Relaxed structures from a DFT study of C2 adsorbed on Ni-terminated δ-Ni2Si(100) (axes b < a < c)

They can include metastable forms and reference structures, such as a clean host or a free molecule. Learned potentials proposed many of the starting structures, and made any amorphous part.

A slab (C2Ni48Si24), relaxed in rev-vdW-DF2 with the first 32 atoms held:
74
Lattice="10.2355 0 0 -0.551 10.2207 0 0 0 20" pbc="T T F"
Ni 0.311 1.679 6
Ni 7.85 4.234 6
Ni 5.154 6.789 6
Ni 2.457 9.344 6
Ni 4.737 0.949 6.646
Ni 2.041 3.504 6.646
Ni 9.58 6.059 6.646
Ni 6.883 8.614 6.646
Si 9.008 0.055 6.872
Si 6.311 2.61 6.872
Si 3.615 5.165 6.872
Si 0.918 7.72 6.872
Si 2.542 1.332 7.232
Si -0.155 3.887 7.232
Si 7.384 6.443 7.232
Si 4.687 8.998 7.232
Ni 8.507 2.226 7.459
Ni 5.81 4.782 7.459
Ni 3.114 7.337 7.459
Ni 0.417 9.892 7.459
Ni 6.777 0.401 8.104
Ni 4.081 2.956 8.104
Ni 1.384 5.511 8.104
Ni 8.923 8.067 8.104
Ni 0.762 2.154 8.508
Ni 8.3 4.709 8.508
Ni 5.604 7.264 8.508
Ni 2.907 9.819 8.508
Ni 9.268 0.329 9.154
Ni 6.571 2.884 9.154
Ni 3.874 5.439 9.154
Ni 1.178 7.994 9.154
Si 4.976 1.2 9.29
Si 2.282 3.78 9.338
Si 7.147 8.87 9.338
Si 9.839 6.332 9.358
Si 8.761 2.487 9.742
Si 6.057 5.05 9.74
Si 3.351 7.588 9.791
Si 0.655 10.143 9.791
Ni 2.781 1.591 9.934
Ni 4.932 9.249 9.934
Ni 0.08 4.141 9.961
Ni 7.624 6.691 9.961
Ni 7.283 0.82 10.546
Ni 4.473 3.483 10.545
Ni 1.797 5.977 10.539
Ni 9.367 8.501 10.539
Ni 2.522 9.416 11.048
Ni 0.254 1.718 11.082
Ni 7.865 4.253 11.056
Ni 5.193 6.733 11.082
Ni 4.75 0.962 11.547
Si 6.326 2.625 11.628
Ni 2.019 3.463 11.582
Ni 9.546 6.025 11.594
Ni 6.841 8.59 11.583
Si 3.528 5.124 12.157
Ni 3.083 7.34 12.219
Ni 0.418 9.865 12.219
Si 8.418 10.186 12.156
Si 2.536 1.333 12.269
Si -0.18 3.856 12.302
Si 7.351 6.418 12.302
Si 0.84 7.642 12.293
Si 4.685 8.993 12.269
Ni 8.476 2.183 12.524
Ni 5.768 4.75 12.527
Ni 1.351 5.468 12.893
Ni 8.878 8.033 12.893
Ni 6.782 0.398 12.973
Ni 4.077 2.961 12.971
C 6.849 2.206 13.583
C 5.879 3.129 13.582

A slab (C2Ni48Si24), relaxed in rev-vdW-DF2 with the first 32 atoms held:
74
Lattice="10.2355 0 0 -0.551 10.2207 0 0 0 20" pbc="T T F"
Ni 0.311 1.679 6
Ni 7.85 4.234 6
Ni 5.154 6.789 6
Ni 2.457 9.344 6
Ni 4.737 0.949 6.646
Ni 2.041 3.504 6.646
Ni 9.58 6.059 6.646
Ni 6.883 8.614 6.646
Si 9.008 0.055 6.872
Si 6.311 2.61 6.872
Si 3.615 5.165 6.872
Si 0.918 7.72 6.872
Si 2.542 1.332 7.232
Si -0.155 3.887 7.232
Si 7.384 6.443 7.232
Si 4.687 8.998 7.232
Ni 8.507 2.226 7.459
Ni 5.81 4.782 7.459
Ni 3.114 7.337 7.459
Ni 0.417 9.892 7.459
Ni 6.777 0.401 8.104
Ni 4.081 2.956 8.104
Ni 1.384 5.511 8.104
Ni 8.923 8.067 8.104
Ni 0.762 2.154 8.508
Ni 8.3 4.709 8.508
Ni 5.604 7.264 8.508
Ni 2.907 9.819 8.508
Ni 9.268 0.329 9.154
Ni 6.571 2.884 9.154
Ni 3.874 5.439 9.154
Ni 1.178 7.994 9.154
Si 4.997 1.224 9.338
Si 9.841 6.323 9.324
Si 7.143 8.891 9.348
Si 2.295 3.779 9.373
Si 8.732 2.452 9.78
Si 6.034 5.021 9.783
Si 3.341 7.584 9.774
Si 0.637 10.14 9.787
Ni 2.779 1.582 9.919
Ni 7.625 6.695 9.912
Ni 4.921 9.243 9.924
Ni 0.074 4.127 9.961
Ni 7.179 0.821 10.527
Ni 4.483 3.411 10.544
Ni 1.823 5.953 10.548
Ni 9.349 8.508 10.585
Ni 7.864 4.235 11.029
Ni 5.195 6.838 11.021
Ni 2.495 9.414 11.034
Ni 0.365 1.721 11.064
Ni 9.554 5.993 11.536
Ni 4.727 0.944 11.567
Ni 1.981 3.508 11.623
Ni 6.883 8.592 11.586
Si 0.906 7.724 12.071
Ni 8.465 2.123 12.183
Ni 5.779 4.758 12.22
Si 7.313 6.436 12.207
Ni 3.138 7.347 12.207
Si 2.538 1.336 12.253
Si 6.255 2.551 12.276
Si 10.013 3.764 12.313
Si 3.56 5.103 12.251
Si 4.688 9.007 12.253
Ni 0.391 9.889 12.25
Si 8.385 10.149 12.327
Ni 6.734 0.369 12.912
Ni 4.052 2.923 12.901
Ni 1.456 5.65 12.952
Ni 8.904 7.917 13.008
C 9.932 5.092 13.594
C 9.672 6.369 13.713
